Relaxed surfaces of TaPdPt2 (I4/mmm)

Miller indices refer to the conventional cell with roughly a = 3.9 Å, c = 7.9 Å. A slab's termination, or an adsorbate's site, needn't be the most stable one. Unless it was free, the lattice is the bulk crystal's, which may come from another functional.

A (112) slab (7 Pd, 14 Pt and 7 Ta atoms), relaxed in r2SCAN:
28
Lattice="4.8488 0 0 0 5.575 0 0 0 28.5849" pbc="T T F"
Pd 1.626 0 7.356
Pt 4.123 1.367 7.457
Pt 4.123 4.208 7.457
Ta 1.645 2.788 7.63
Ta 0.018 0 9.626
Pt 2.406 1.383 9.745
Pd 4.821 2.788 9.744
Pt 2.406 4.192 9.745
Pd 3.249 0 12.012
Pt 0.816 1.388 12.015
Ta 3.239 2.788 12.031
Pt 0.816 4.187 12.015
Ta 1.644 0 14.292
Pt 4.068 1.393 14.292
Pd 1.644 2.788 14.292
Pt 4.068 4.182 14.292
Pd 0.039 0 16.573
Pt 2.471 1.388 16.57
Ta 0.048 2.788 16.554
Pt 2.471 4.187 16.57
Pt 0.881 1.383 18.84
Pd 3.315 2.788 18.841
Pt 0.881 4.192 18.84
Ta 3.27 0 18.959
Ta 1.642 2.788 20.955
Pt 4.013 1.367 21.128
Pt 4.013 4.208 21.128
Pd 1.661 0 21.229

A (001) slab (8 Pd, 16 Pt and 8 Ta atoms), relaxed in r2SCAN:
32
Lattice="5.575 0 0 0 5.575 0 0 0 30.7696" pbc="T T F"
Pt 1.394 1.394 7.708
Pt 1.394 4.181 7.708
Pd 3.334 0 9.031
Pd 5.028 2.788 9.031
Ta 0.216 0 9.524
Ta 2.571 2.788 9.524
Pt 1.394 1.394 11.449
Pt 4.181 1.394 11.377
Pt 1.394 4.181 11.449
Pt 4.181 4.181 11.377
Ta 2.835 0 13.403
Pd 5.562 0 13.404
Pd 2.8 2.788 13.404
Ta 5.527 2.788 13.403
Pt 1.394 1.394 15.373
Pt 4.181 1.394 15.397
Pt 1.394 4.181 15.373
Pt 4.181 4.181 15.397
Ta 0.048 0 17.366
Pd 2.775 0 17.366
Pd 0.013 2.788 17.366
Ta 2.74 2.788 17.366
Pt 4.181 1.394 19.321
Pt 4.181 4.181 19.321
Pt 1.394 1.394 19.393
Pt 1.394 4.181 19.393
Ta 3.004 0 21.246
Ta 5.359 2.788 21.246
Pd 0.547 0 21.739
Pd 2.241 2.788 21.739
Pt 4.181 1.394 23.061
Pt 4.181 4.181 23.061

A (114) slab (14 Pd, 28 Pt and 14 Ta atoms), relaxed in r2SCAN:
56
Lattice="5.575 0 0 0 13.6852 0 0 0 26.2136" pbc="T T F"
Pd 0 2.173 7.523
Ta 2.788 2.712 7.755
Pt 1.339 4.772 8.278
Pt 4.236 4.772 8.278
Pt 1.428 11.66 8.408
Pt 4.147 11.66 8.408
Pd 2.788 0.315 8.451
Pd 0 6.977 8.982
Ta 0 0.006 9.169
Ta 2.788 6.915 9.235
Pt 1.393 2.298 9.916
Pt 4.182 2.298 9.916
Pt 1.387 9.2 9.851
Pt 4.188 9.2 9.851
Ta 0 4.67 10.646
Ta 2.788 11.447 10.63
Pd 2.788 4.593 10.676
Pd 0 11.394 10.708
Pt 1.403 0.043 11.498
Pt 4.172 0.043 11.498
Pt 1.383 6.889 11.491
Pt 4.192 6.889 11.491
Pd 0 2.328 12.305
Ta 2.788 2.324 12.322
Ta 0 9.203 12.264
Pd 2.788 9.174 12.28
Pt 1.382 4.615 13.107
Pt 4.193 4.615 13.107
Pt 1.402 11.458 13.107
Pt 4.173 11.458 13.107
Ta 0 0.028 13.95
Pd 2.788 0.057 13.934
Pd 0 6.902 13.909
Ta 2.788 6.907 13.892
Pt 1.383 2.341 14.722
Pt 4.192 2.341 14.722
Pt 1.403 9.188 14.716
Pt 4.172 9.188 14.716
Pd 2.788 4.638 15.538
Pd 0 11.522 15.505
Ta 0 4.561 15.568
Ta 2.788 11.469 15.584
Pt 1.393 6.933 16.298
Pt 4.182 6.933 16.298
Pt 1.387 0.031 16.362
Pt 4.188 0.031 16.362
Ta 2.788 2.315 16.978
Ta 0 9.225 17.045
Pd 0 2.254 17.231
Pd 2.788 8.915 17.763
Pt 1.428 11.255 17.805
Pt 4.147 11.255 17.805
Pt 1.339 4.459 17.935
Pt 4.236 4.459 17.935
Ta 2.788 6.518 18.459
Pd 0 7.058 18.691

A (213) slab (14 Pd, 28 Pt and 14 Ta atoms), relaxed in r2SCAN:
56
Lattice="8.8149 0 0 -1.763 9.5359 0 0 0 25.1687" pbc="T T F"
Pd 7.17 6.221 7.51
Pt 0.04 3.91 7.942
Pt -0.808 8.75 7.898
Ta 1.779 1.872 8.405
Ta 0.831 6.651 8.398
Pt 2.705 4.47 8.58
Pt 1.833 9.235 8.578
Pd 4.452 2.409 8.803
Pd 3.58 7.172 8.792
Pt 6.159 0.196 9.264
Pt 5.288 4.967 9.276
Ta 6.168 7.69 9.575
Ta 7.025 2.926 9.667
Pt -0.063 0.834 9.922
Pt -0.903 5.542 10.067
Pd 0.902 3.42 10.443
Pd 0.003 8.216 10.442
Pt 2.658 1.285 10.774
Pt 1.786 6.054 10.778
Ta 3.577 3.886 11.041
Ta 2.715 8.639 11.027
Pt 5.295 1.767 11.486
Pt 4.416 6.536 11.487
Pd 5.296 9.18 11.836
Pd 6.165 4.404 11.857
Pt 7.925 2.264 12.185
Pt 7.034 7.043 12.196
Ta 0.871 0.115 12.575
Ta 0.01 4.895 12.593
Pt 1.772 2.746 12.984
Pt 0.9 7.503 12.973
Pd 3.532 0.606 13.312
Pd 2.637 5.366 13.333
Pt 4.402 3.243 13.683
Pt 3.517 8.01 13.682
Ta 6.12 1.124 14.127
Ta 5.218 5.907 14.142
Pt 7.038 3.725 14.395
Pt 6.148 8.492 14.391
Pd -0.02 1.59 14.726
Pd -0.885 6.33 14.727
Pt 0.021 9.004 15.102
Pt 0.945 4.176 15.247
Ta 2.671 2.084 15.502
Ta 1.766 6.856 15.593
Pt 4.408 0.043 15.892
Pt 3.538 4.814 15.905
Pd 5.244 2.601 16.366
Pd 4.353 7.373 16.377
Pt 6.991 0.54 16.589
Pt 6.101 5.311 16.59
Ta 7.918 3.138 16.763
Ta 7.102 7.895 16.771
Pt 0.842 1.1 17.227
Pt -0.073 5.796 17.27
Pd 0.764 8.324 17.659
